Relaxed surfaces of BaAl4 (I4/mmm)

Miller indices refer to the conventional cell with roughly a = 4.6 Å, c = 11.3 Å. A slab's termination, or an adsorbate's site, needn't be the most stable one. Unless it was free, the lattice is the bulk crystal's, which may come from another functional.

A (112) slab (24 Al and 6 Ba atoms), relaxed in r2SCAN:
30
Lattice="6.4639 0 0 0 6.516 0 0 0 31.1734" pbc="T T F"
Al 0 3.302 8.095
Ba 3.232 4.68 8.33
Al 1.806 1.438 8.66
Al 4.658 1.438 8.66
Al 0 5.953 8.953
Al 3.232 2.104 10.824
Al 1.544 0.028 11.235
Al 4.92 0.028 11.235
Ba 0 3.317 11.46
Al 3.232 4.538 11.953
Al 0 0.482 13.496
Ba 3.232 1.706 14.228
Al 1.674 4.973 14.163
Al 4.79 4.973 14.163
Al 0 2.902 14.806
Al 3.232 5.425 16.367
Ba 0 0.104 16.945
Al 1.558 3.354 17.01
Al 4.906 3.354 17.01
Al 3.232 1.328 17.678
Al 0 3.789 19.22
Ba 3.232 5.009 19.713
Al 1.688 1.783 19.938
Al 4.776 1.783 19.938
Al 0 6.223 20.35
Al 3.232 2.373 22.221
Al 1.426 0.373 22.513
Al 5.038 0.373 22.513
Ba 0 3.647 22.843
Al 3.232 5.025 23.079

A (110) slab (40 Al and 10 Ba atoms), relaxed in r2SCAN:
50
Lattice="6.4639 0 0 0 11.316 0 0 0 31.9596" pbc="T T F"
Ba 0 0 7.951
Al 3.232 1.343 8.335
Al 3.232 9.973 8.335
Al 1.389 2.757 9.619
Al 5.075 2.757 9.619
Al 1.389 8.559 9.619
Al 5.075 8.559 9.619
Al 3.232 4.297 10.797
Al 3.232 7.019 10.797
Ba 0 5.658 10.961
Ba 3.232 0 11.398
Al 0 1.306 11.379
Al 0 10.01 11.379
Al 1.738 2.864 12.689
Al 4.726 2.864 12.689
Al 1.738 8.452 12.689
Al 4.726 8.452 12.689
Al 0 4.295 14.186
Al 0 7.021 14.186
Ba 3.232 5.658 14.255
Ba 0 0 14.522
Al 3.232 1.368 14.503
Al 3.232 9.948 14.503
Al 1.516 2.829 15.98
Al 4.948 2.829 15.98
Al 1.516 8.487 15.98
Al 4.948 8.487 15.98
Ba 0 5.658 17.438
Al 3.232 4.29 17.457
Al 3.232 7.026 17.457
Ba 3.232 0 17.705
Al 0 1.363 17.774
Al 0 9.953 17.774
Al 1.738 2.794 19.27
Al 4.726 2.794 19.27
Al 1.738 8.522 19.27
Al 4.726 8.522 19.27
Al 0 4.352 20.581
Ba 3.232 5.658 20.562
Al 0 6.964 20.581
Ba 0 0 20.999
Al 3.232 1.361 21.162
Al 3.232 9.955 21.162
Al 1.389 2.901 22.341
Al 5.075 2.901 22.341
Al 1.389 8.415 22.341
Al 5.075 8.415 22.341
Al 3.232 4.315 23.624
Al 3.232 7.001 23.624
Ba 0 5.658 24.009

A (100) slab (24 Al and 6 Ba atoms), relaxed in r2SCAN:
30
Lattice="4.5706 0 0 0 11.316 0 0 0 27.2266" pbc="T T F"
Ba 0 0 7.781
Al 0 4.299 7.859
Al 0 7.017 7.859
Al 2.285 2.908 8.027
Al 2.285 8.408 8.027
Al 2.285 1.336 10.15
Al 2.285 9.98 10.15
Al 0 2.864 10.17
Ba 2.285 5.658 10.217
Al 0 8.452 10.17
Ba 0 0 12.459
Al 2.285 2.82 12.473
Al 0 4.302 12.475
Al 0 7.014 12.475
Al 2.285 8.496 12.473
Al 2.285 1.356 14.751
Al 0 2.838 14.753
Ba 2.285 5.658 14.768
Al 0 8.478 14.753
Al 2.285 9.96 14.751
Ba 0 0 17.01
Al 2.285 2.794 17.056
Al 0 4.322 17.077
Al 0 6.994 17.077
Al 2.285 8.522 17.056
Al 0 2.75 19.2
Al 0 8.566 19.2
Al 2.285 1.359 19.368
Ba 2.285 5.658 19.446
Al 2.285 9.957 19.368

A (101) slab (32 Al and 8 Ba atoms), relaxed in r2SCAN:
40
Lattice="6.516 0 0 3.2061 8.5606 0 0 0 32.752" pbc="T T F"
Ba 3.239 8.554 7.973
Al 3.231 1.272 9.108
Al 4.771 5.516 9.147
Al 5.265 2.934 9.47
Al 6.784 7.216 9.483
Al 1.105 2.09 10.396
Al 2.609 6.26 10.384
Al 3.222 3.679 11.084
Al 4.77 7.96 11.121
Ba 4.907 0.609 12.177
Ba 6.507 4.874 12.183
Al 1.629 1.835 13.126
Al 3.225 6.11 13.111
Al 3.697 3.5 13.758
Al 5.287 7.781 13.767
Al 6.086 2.6 14.729
Al 7.686 6.881 14.721
Al 1.636 4.269 15.355
Al 3.233 8.547 15.363
Ba 3.31 1.204 16.372
Ba 4.913 5.478 16.38
Al 6.587 2.413 17.397
Al 8.196 6.695 17.389
Al 2.137 4.081 18.023
Al 3.743 8.362 18.031
Al 4.526 3.181 18.994
Al 6.142 7.461 18.985
Al 4.998 0.571 19.641
Al 6.594 4.846 19.626
Ba 1.716 1.808 20.569
Ba 3.316 6.073 20.575
Al 6.659 7.283 21.631
Al 5.001 3.003 21.668
Al 5.614 0.422 22.368
Al 7.118 4.591 22.356
Al 2.958 3.748 23.282
Al 4.645 8.026 23.269
Al 3.452 1.166 23.605
Al 4.992 5.41 23.644
Ba 8.19 6.688 24.779
